Relaxed crystal structures

TiCr2SiB4 (Pmmm), relaxed in r2SCAN:
{"group": "Pmmm", "cell": {"a": 3.045, "b": 2.965, "c": 7.798}, "sites": [["Si", "1a", 0, 0, 0], ["Cr", "2t", 0.5, 0.5, 0.1823], ["B", "2q", 0, 0, 0.2704], ["B", "2r", 0, 0.5, 0.385], ["Ti", "1d", 0.5, 0, 0.5]]}

V2Cr2SiB6 (Cmmm), relaxed in r2SCAN:
{"group": "Cmmm", "cell": {"a": 2.952, "b": 20.675, "c": 2.96}, "sites": [["Si", "2a", 0, 0, 0], ["Cr", "4j", 0, 0.5693, 0.5], ["V", "4j", 0, 0.1868, 0.5], ["B", "4i", 0, 0.1011, 0], ["B", "4i", 0, 0.6449, 0], ["B", "4i", 0, 0.271, 0]]}

TiSiC2 (P3m1), relaxed in r2SCAN:
{"group": "P3m1", "cell": {"a": 3.085, "c": 15.15}, "sites": [["C", "1a", 0, 0, 0], ["Ti", "1c", "2/3", "1/3", 0.0649], ["C", "1b", "1/3", "2/3", 0.1603], ["Ti", "1a", 0, 0, 0.2314], ["C", "1c", "2/3", "1/3", 0.3246], ["Ti", "1b", "1/3", "2/3", 0.3934], ["C", "1a", 0, 0, 0.5015], ["Si", "1c", "2/3", "1/3", 0.5477], ["C", "1c", "2/3", "1/3", 0.6698], ["Si", "1b", "1/3", "2/3", 0.7137], ["C", "1b", "1/3", "2/3", 0.8355], ["Si", "1a", 0, 0, 0.8796]]}

Ni2Be6Si (I41/amd), relaxed in r2SCAN:
{"group": "I4_1/amd", "origin": 2, "cell": {"a": 4.157, "c": 17.621}, "sites": [["Si", "4a", 0, 0.75, 0.125], ["Ni", "8e", 0, 0.25, 0.2035], ["Be", "8c", 0, 0, 0], ["Be", "16h", 0, 0.0059, 0.3316]]}

RuSi3B4C3 (P3m1), relaxed in r2SCAN:
{"group": "P3m1", "cell": {"a": 3.011, "c": 13.531}, "sites": [["Ru", "1a", 0, 0, 0], ["B", "1c", "2/3", "1/3", 0.0982], ["B", "1a", 0, 0, 0.1574], ["C", "1a", 0, 0, 0.2719], ["Si", "1b", "1/3", "2/3", 0.3208], ["C", "1b", "1/3", "2/3", 0.4591], ["Si", "1c", "2/3", "1/3", 0.5073], ["C", "1c", "2/3", "1/3", 0.6457], ["Si", "1a", 0, 0, 0.6946], ["B", "1a", 0, 0, 0.8437], ["B", "1c", "2/3", "1/3", 0.884]]}

Be4ZnSiC4 (P-4m2), relaxed in r2SCAN:
{"group": "P-4m2", "cell": {"a": 3.102, "c": 9.1}, "sites": [["Si", "1a", 0, 0, 0], ["Zn", "1c", 0.5, 0.5, 0.5], ["Be", "2e", 0, 0, 0.2634], ["Be", "2f", 0.5, 0.5, 0.2364], ["C", "2g", 0, 0.5, 0.1219], ["C", "2g", 0, 0.5, 0.6551]]}

Cr2BeSiB2 (Amm2), relaxed in r2SCAN:
{"group": "Amm2", "cell": {"a": 2.909, "b": 2.926, "c": 12.316}, "sites": [["B", "2a", 0, 0, 0.0378], ["Si", "2a", 0, 0, 0.2111], ["Cr", "2a", 0, 0, 0.4087], ["Cr", "2b", 0.5, 0, 0.5965], ["Be", "2b", 0.5, 0, 0.8033], ["B", "2b", 0.5, 0, 0.9609]]}

Cr3BeSiB4 (Imm2), relaxed in r2SCAN:
{"group": "Imm2", "cell": {"a": 2.934, "b": 2.958, "c": 17.414}, "sites": [["Cr", "2b", 0, 0.5, 0], ["Cr", "2a", 0, 0, 0.6419], ["Cr", "2a", 0, 0, 0.3622], ["B", "2b", 0, 0.5, 0.5498], ["B", "2b", 0, 0.5, 0.451], ["B", "2a", 0, 0, 0.101], ["B", "2a", 0, 0, 0.8979], ["Si", "2a", 0, 0, 0.2229], ["Be", "2a", 0, 0, 0.787]]}

Cr3BeSiB4 (Imm2), relaxed in PBEsol:
{"group": "Imm2", "cell": {"a": 2.941, "b": 2.889, "c": 17.409}, "sites": [["Cr", "2b", 0, 0.5, 0], ["Cr", "2a", 0, 0, 0.6418], ["Cr", "2a", 0, 0, 0.3624], ["B", "2b", 0, 0.5, 0.55], ["B", "2b", 0, 0.5, 0.4507], ["B", "2a", 0, 0, 0.1007], ["B", "2a", 0, 0, 0.8979], ["Si", "2a", 0, 0, 0.223], ["Be", "2a", 0, 0, 0.7874]]}

Fe2Al2SiB6 (Cmmm), relaxed in PBEsol:
{"group": "Cmmm", "cell": {"a": 2.921, "b": 20.465, "c": 3.075}, "sites": [["Si", "2a", 0, 0, 0], ["Fe", "4j", 0, 0.5669, 0.5], ["Al", "4j", 0, 0.1844, 0.5], ["B", "4i", 0, 0.1003, 0], ["B", "4i", 0, 0.6435, 0], ["B", "4i", 0, 0.2716, 0]]}

SiC2 (P42/mmc), relaxed in r2SCAN:
{"group": "P4_2/mmc", "cell": {"a": 3.163, "c": 6.848}, "sites": [["Si", "2e", 0, 0, 0.25], ["C", "4i", 0, 0.5, 0.0994]]}

VCr2SiB5 (Pmm2), relaxed in r2SCAN:
{"group": "Pmm2", "cell": {"a": 2.953, "b": 2.966, "c": 9.238}, "sites": [["V", "1a", 0, 0, 0], ["Cr", "1b", 0, 0.5, 0.263], ["Cr", "1b", 0, 0.5, 0.7255], ["Si", "1d", 0.5, 0.5, 0.4794], ["B", "1c", 0.5, 0, 0.1949], ["B", "1c", 0.5, 0, 0.6271], ["B", "1c", 0.5, 0, 0.8105], ["B", "1d", 0.5, 0.5, 0.096], ["B", "1d", 0.5, 0.5, 0.9072]]}

VCr2SiB5 (Pmm2), no spin, relaxed in r2SCAN:
{"group": "Pmm2", "cell": {"a": 2.891, "b": 2.944, "c": 9.234}, "sites": [["V", "1a", 0, 0, 0], ["Cr", "1b", 0, 0.5, 0.2599], ["Cr", "1b", 0, 0.5, 0.7265], ["Si", "1d", 0.5, 0.5, 0.4759], ["B", "1c", 0.5, 0, 0.2007], ["B", "1c", 0.5, 0, 0.6254], ["B", "1c", 0.5, 0, 0.8107], ["B", "1d", 0.5, 0.5, 0.0961], ["B", "1d", 0.5, 0.5, 0.9072]]}
